Relaxed structures: Fm-3m SnF3(110) on F-43m InAs(110)

1 cell of SnF3(110) on 2 of InAs(110), with [1-10] along [001]; the film is strained by −0.8% and −0.8% in the plane and +0.9% along its normal. The learned potential PET-MAD placed the film on the substrate, for up to three pairs of terminations. DFT then relaxed up to 6 Å on each side of the interface, with the rest of the substrate held and the rest of the film rigid, and the same atoms of each slab alone.

The interface (22 As, 36 F, 22 In and 12 Sn atoms), relaxed in r2SCAN+rVV10:
92
Lattice="0 6.0877 0 -8.6093 0 0 0 0 53.76" pbc="T T F"
As -6.452 1.722 6.69
As -2.147 1.722 6.69
In -8.607 0.433 7.422
In -4.302 0.433 7.422
In -6.447 3.034 9.002
In -2.143 3.034 9.002
As -8.6 4.554 9.124
As -4.296 4.554 9.124
As -6.453 1.553 11.217
As -2.148 1.553 11.217
In -8.606 0.021 11.276
In -4.301 0.021 11.276
In -6.457 3.044 13.393
In -2.152 3.044 13.393
As -4.305 4.566 13.393
As 0 4.566 13.393
In -4.305 0 15.546
In 0 0 15.546
As -6.457 1.522 15.546
As -2.152 1.522 15.546
In -6.457 3.044 17.698
In -2.152 3.044 17.698
As -4.305 4.566 17.698
As 0 4.566 17.698
In -4.305 0 19.85
In 0 0 19.85
As -6.457 1.522 19.85
As -2.152 1.522 19.85
In -6.457 3.044 22.003
In -2.152 3.044 22.003
As -4.305 4.566 22.003
As 0 4.566 22.003
In -8.602 0.05 24.105
As -2.168 1.55 24.186
As -6.434 1.556 24.19
In -4.305 6.077 24.156
As -8.598 4.514 26.201
In -6.425 3.027 26.42
In -2.168 3.042 26.399
As -4.302 4.608 26.361
In -0.009 0.385 27.872
In -4.275 0.424 28.208
As -6.541 1.684 28.712
As -2.052 1.735 28.698
F -3.986 5.09 30
F -4.215 2.224 30.701
Sn -8.534 3.938 30.92
F -6.352 4.157 31.031
Sn -4.431 3.939 31.515
F -8.266 2.423 32.282
F -2.67 4.078 32.292
F -8.367 5.337 32.51
F -4.961 5.606 32.655
F -5.179 2.759 33.035
F -2.872 1.118 33.219
Sn -0.228 0.911 33.891
Sn -4.623 1.019 33.996
F -6.559 0.903 34.309
F -4.193 2.383 35.345
F -4.227 5.707 35.347
F -8.526 2.666 35.603
F -8.493 5.427 35.61
Sn -8.511 4.044 37.026
Sn -4.205 4.044 37.027
F -1.872 3.983 37.019
F -6.539 4.108 37.032
F -8.532 2.663 38.446
F -8.498 5.427 38.443
F -4.188 2.383 38.708
F -4.222 5.71 38.701
F -6.177 0.94 40.117
Sn -8.51 1 40.125
Sn -4.206 1 40.124
F -2.235 1.064 40.131
F -4.193 2.383 41.541
F -4.227 5.707 41.544
F -8.526 2.666 41.799
F -8.493 5.427 41.807
F -6.177 4.026 42.807
Sn -8.107 4.037 43.18
Sn -3.84 4.044 43.184
F -1.3 4.061 43.872
F -7.725 2.442 44.387
F -7.701 5.646 44.368
F -4.4 2.472 44.713
F -4.407 5.621 44.699
F -1.525 0.987 44.989
Sn -8.347 0.989 45.801
Sn -4.141 0.992 46.12
F -6.346 1.006 46.16
F -0.037 5.591 46.949
F -0.061 2.451 46.979

The strained slab of Fm-3m SnF3(110) alone (36 F and 12 Sn atoms), relaxed in r2SCAN+rVV10:
48
Lattice="0 6.0877 0 -8.6093 0 0 0 0 30.24" pbc="T T F"
F -3.831 2.59 6.781
F -3.837 5.511 6.763
F -6.203 4.051 7.454
Sn -8.374 4.056 7.592
Sn -4.219 4.057 7.925
F -2.516 4.064 8.872
F -8.089 2.613 9.019
F -8.081 5.529 8.985
F -4.933 2.613 9.289
F -4.937 5.512 9.278
F -2.742 1.007 9.773
Sn -4.524 1.014 10.487
Sn -0.125 1.012 10.48
F -6.465 1.022 10.847
F -4.137 2.393 11.855
F -4.171 5.716 11.858
F -8.47 2.675 12.113
F -8.437 5.437 12.12
F -1.816 3.993 13.529
Sn -8.455 4.053 13.537
F -6.483 4.118 13.543
Sn -4.149 4.054 13.537
F -8.476 2.673 14.956
F -8.442 5.437 14.954
F -4.132 2.393 15.219
F -4.166 5.719 15.212
F -6.121 0.949 16.628
Sn -8.454 1.01 16.636
Sn -4.15 1.01 16.635
F -2.179 1.074 16.641
F -4.137 2.393 18.052
F -4.171 5.716 18.054
F -8.47 2.675 18.31
F -8.437 5.437 18.317
F -6.121 4.036 19.317
Sn -8.051 4.047 19.69
Sn -3.784 4.054 19.694
F -1.244 4.071 20.382
F -7.669 2.451 20.898
F -7.645 5.655 20.878
F -4.344 2.481 21.224
F -4.351 5.631 21.209
F -1.469 0.997 21.499
Sn -8.29 0.999 22.311
Sn -4.085 1.002 22.63
F -6.29 1.016 22.67
F -0.005 2.461 23.489
F -8.591 5.601 23.459
